Relaxed surfaces of GaAl3N4 (Pm)

Miller indices refer to the conventional cell with roughly a = 5.0 Å, b = 3.1 Å, c = 5.4 Å, beta = 90.0°. A slab's termination, or an adsorbate's site, needn't be the most stable one. Unless it was free, the lattice is the bulk crystal's, which may come from another functional.

A (001) slab (9 Al, 3 Ga and 12 N atoms), relaxed in r2SCAN with the first 8 atoms held:
24
Lattice="3.125 0 0 0 5.0384 0 0 0 28.3615" pbc="T T F"
N 0 3.075 12.381
Ga 0 5.034 12.381
N 1.563 0.629 13.325
Al 1.563 2.52 13.293
N 1.563 3.134 15.091
Al 1.563 5.036 15.092
N 0 0.618 15.95
Al 0 2.52 15.981
N 0 3.095 7.034
Ga 0 4.89 7.211
Al 1.563 2.543 7.811
N 1.563 0.659 7.896
N 1.563 3.139 9.688
Al 1.563 5.029 9.713
N 0 0.627 10.533
Al 0 2.536 10.558
Ga 0 0.007 17.81
N 0 3.077 17.794
N 1.563 0.623 18.745
Al 1.563 2.505 18.663
N 1.563 3.156 20.507
Al 1.563 0.031 20.601
Al 0 2.39 21.122
N 0 0.64 21.337

A (011) slab (12 Al, 4 Ga and 16 N atoms), relaxed in r2SCAN with the first 16 atoms held:
32
Lattice="5.0384 0 0 -0.0034 6.2482 0 0 0 22.9822" pbc="T T F"
N 0.633 0.036 9.716
Al 2.523 0.009 9.701
N 0.621 3.091 9.676
Al 2.523 3.118 9.692
Al 0.001 1.566 10.6
N 3.137 1.566 10.6
N 3.075 4.686 10.597
Ga 5.034 4.685 10.597
N 0.621 1.528 12.382
Al 2.523 1.555 12.398
N 0.629 4.721 12.422
Al 2.52 4.694 12.407
Al 0.001 0.003 13.306
N 3.137 0.003 13.306
N 3.075 3.123 13.304
Ga 5.034 3.122 13.303
N 0.654 1.605 6.993
N 0.652 4.65 7.018
Al 2.401 1.574 7.226
Al 2.399 4.679 7.238
Ga 0.049 0.008 7.784
Al 0.04 3.121 7.809
N 3.119 0.005 7.859
N 3.168 3.125 7.864
N 0.658 6.222 15.12
N 0.672 3.15 15.191
Al 2.561 3.135 15.196
Al 2.559 6.236 15.177
Ga 4.904 1.556 15.805
Al 4.923 4.692 15.778
N 3.175 4.69 15.937
N 3.107 1.558 15.954

A (010) slab (12 Al, 4 Ga and 16 N atoms), relaxed in r2SCAN with the first 16 atoms held:
32
Lattice="5.0384 0 0 -0.0034 5.4106 0 0 0 24.8776" pbc="T T F"
N 3.078 0.001 10.095
Ga 5.037 0 10.095
N 0.621 3.569 10.095
Al 2.523 3.601 10.095
N 0.633 0.944 11.658
Al 2.523 0.913 11.658
Al 0.001 2.711 11.658
N 3.137 2.71 11.658
N 3.078 0.001 13.22
Ga 5.037 0 13.22
N 0.621 3.569 13.22
Al 2.523 3.601 13.22
N 0.633 0.944 14.783
Al 2.523 0.913 14.783
Al 0.001 2.711 14.783
N 3.137 2.71 14.783
N 0.664 3.573 6.989
N 3.124 5.404 6.998
Ga 4.943 5.25 7.133
Al 2.427 3.759 7.177
N 0.65 0.947 8.507
Al 2.538 0.922 8.489
Al 0.014 2.702 8.489
N 3.153 2.705 8.527
N 0.636 3.571 16.359
Al 2.539 3.608 16.382
Ga 0.011 5.403 16.411
N 3.088 5.406 16.356
Al 2.426 1.071 17.717
Al 4.949 2.533 17.716
N 3.181 2.69 17.857
N 0.665 0.922 17.957

A (013) slab (21 Al, 7 Ga and 28 N atoms), relaxed in r2SCAN with the first 24 atoms held:
56
Lattice="5.0384 0 0 -0.0034 10.8244 0 0 0 23.3817" pbc="T T F"
Al 0.001 2.709 10.132
N 3.137 2.708 10.131
N 0.621 4.491 10.094
Al 2.523 4.506 10.121
N 3.075 8.118 10.128
Ga 5.034 8.118 10.127
Al 2.52 9.927 10.137
N 0.629 9.943 10.164
Al 0.001 0.002 11.694
N 3.137 0.001 11.693
N 0.621 1.784 11.656
Al 2.523 1.8 11.683
N 3.075 5.411 11.69
Ga 5.034 5.411 11.689
N 0.629 7.236 11.726
Al 2.52 7.221 11.699
N 0.618 9.902 13.218
Al 2.52 9.917 13.245
N 3.075 2.705 13.252
Ga 5.034 2.705 13.251
N 0.629 4.53 13.288
Al 2.52 4.514 13.261
Al -0.002 8.12 13.256
N 3.134 8.119 13.255
N 3.123 2.727 7.031
N 0.662 4.574 7.002
N 0.665 9.88 6.981
N 3.182 8.127 7.059
Ga 4.94 2.898 7.17
Al 2.424 4.372 7.204
Al 4.951 8.267 7.196
Al 2.427 9.745 7.204
Ga 0.016 0.009 8.505
Al 2.539 1.803 8.53
Al 0.014 5.423 8.52
N 0.638 7.188 8.52
Al 2.537 7.203 8.524
N 3.096 0.008 8.556
N 0.647 1.829 8.575
N 3.149 5.418 8.562
N 3.087 0 14.829
N 3.151 5.422 14.819
N 0.635 7.2 14.795
Al 2.534 7.203 14.843
N 0.644 1.812 14.877
Al 2.535 1.8 14.867
Al 0.016 5.428 14.867
Ga 0.003 10.823 14.874
Al 4.947 2.892 16.187
Al 2.429 4.354 16.162
Ga 4.936 8.269 16.215
Al 2.412 9.758 16.194
N 3.181 2.735 16.328
N 0.662 4.511 16.338
N 3.116 8.116 16.347
N 0.653 9.941 16.45

A (010) slab (24 Al, 8 Ga and 32 N atoms), relaxed in r2SCAN:
64
Lattice="5.0384 0 0 -0.0068 10.8211 0 0 0 26.4402" pbc="T T F"
N 0.666 6.343 6.896
N 3.181 8.101 7.015
Al 2.417 6.495 7.148
Al 4.94 7.938 7.154
Ga 0.031 5.317 8.381
Al 2.549 9.087 8.447
N 3.104 5.38 8.478
N 0.645 9.013 8.483
N 3.109 0.009 8.598
N 0.652 3.556 8.586
Ga 4.913 10.73 8.741
Al 2.408 3.705 8.783
N 0.635 6.347 10.034
N 0.652 0.949 10.111
Al 2.535 0.914 10.081
Al 0.013 2.717 10.077
N 3.156 2.71 10.134
Al 2.529 6.348 10.084
Al 0.003 8.103 10.088
N 3.14 8.129 10.072
Ga 0.011 5.404 11.606
N 3.082 5.407 11.628
N 0.625 8.99 11.632
Al 2.531 9.027 11.626
N 3.082 0.019 11.686
Ga 5.037 0.009 11.7
N 0.626 3.558 11.682
Al 2.525 3.598 11.704
Al 2.53 0.918 13.248
Al 0.007 2.714 13.245
Al 2.527 6.328 13.193
N 0.635 6.356 13.184
Al 0.004 8.124 13.195
N 3.141 8.124 13.188
N 0.638 0.945 13.256
N 3.144 2.714 13.252
Ga 5.034 5.42 14.741
Al 2.522 9.008 14.736
N 0.628 3.58 14.809
Al 2.535 3.616 14.814
N 3.079 5.43 14.754
N 0.622 8.969 14.758
Ga 0.008 10.814 14.834
N 3.079 10.817 14.812
N 0.648 6.359 16.329
N 3.152 8.121 16.307
N 0.638 0.936 16.406
Al 2.532 0.937 16.356
Al 0.007 2.693 16.352
N 3.144 2.719 16.368
Al 2.532 6.325 16.359
Al 0.009 8.128 16.363
Ga 4.916 5.32 17.699
Al 2.405 9.116 17.658
N 3.106 5.42 17.842
N 0.648 8.967 17.854
N 0.649 3.603 17.957
Al 2.552 3.676 17.993
N 3.101 10.79 17.962
Ga 0.028 10.728 18.059
Al 2.421 1.084 19.292
Al 4.943 2.527 19.286
N 3.185 2.69 19.426
N 0.669 0.932 19.545
